Relaxed structures from a DFT study of gaseous WCp(NO); name: (cyclopentadienyl)(nitrosyl)tungsten

They can include metastable forms and fragments. An ion may have rearranged or come apart. Learned potentials proposed many of the starting structures.

The neutral form of WCp(NO) (5 C, 5 H, 1 N, 1 O and 1 W atoms, triplet), relaxed in ωB97X-D3(BJ):
13
pbc="F F F"
W 0.794 0.301 -0.995
C -0.344 1.421 0.814
C 0.527 0.435 1.355
C 0.123 -0.837 0.841
C -1.017 -0.625 -0.007
C -1.307 0.774 -0.009
H -0.287 2.493 1.004
H 1.357 0.615 2.037
H 0.568 -1.801 1.081
H -1.583 -1.403 -0.518
H -2.121 1.259 -0.548
N 1.442 -0.895 -2.154
O 1.847 -1.736 -2.9

The cation of WCp(NO) (5 C, 5 H, 1 N, 1 O and 1 W atoms, charge +1, doublet), relaxed in ωB97X-D3(BJ):
13
pbc="F F F"
W 1.107 0.413 -0.619
C -0.39 1.362 0.922
C 0.193 0.185 1.473
C -0.15 -0.928 0.642
C -0.95 -0.429 -0.441
C -1.083 0.984 -0.264
H -0.314 2.371 1.331
H 0.81 0.136 2.372
H 0.12 -1.97 0.813
H -1.393 -1.025 -1.24
H -1.621 1.657 -0.935
N 1.724 -0.901 -1.715
O 1.947 -1.853 -2.34

The anion of WCp(NO) (5 C, 5 H, 1 N, 1 O and 1 W atoms, charge -1, quartet), relaxed in ωB97X-D3(BJ):
13
pbc="F F F"
W 0.798 0.159 -1.026
C -0.302 1.42 0.762
C 0.515 0.421 1.368
C 0.021 -0.857 0.97
C -1.112 -0.645 0.123
C -1.313 0.762 0.002
H -0.18 2.498 0.869
H 1.372 0.603 2.017
H 0.424 -1.824 1.271
H -1.723 -1.423 -0.335
H -2.098 1.249 -0.576
N 1.541 -0.83 -2.284
O 2.056 -1.532 -3.162
